Relaxed crystal structures

HgPo (F-43m), relaxed in r2SCAN+rVV10:
{"group": "F-43m", "cell": {"a": 6.724}, "sites": [["Hg", "4a", 0, 0, 0], ["Po", "4c", 0.25, 0.25, 0.25]]}

HgTe (F-43m), relaxed in LDA:
{"group": "F-43m", "cell": {"a": 6.434}, "sites": [["Hg", "4a", 0, 0, 0], ["Te", "4c", 0.25, 0.25, 0.25]]}
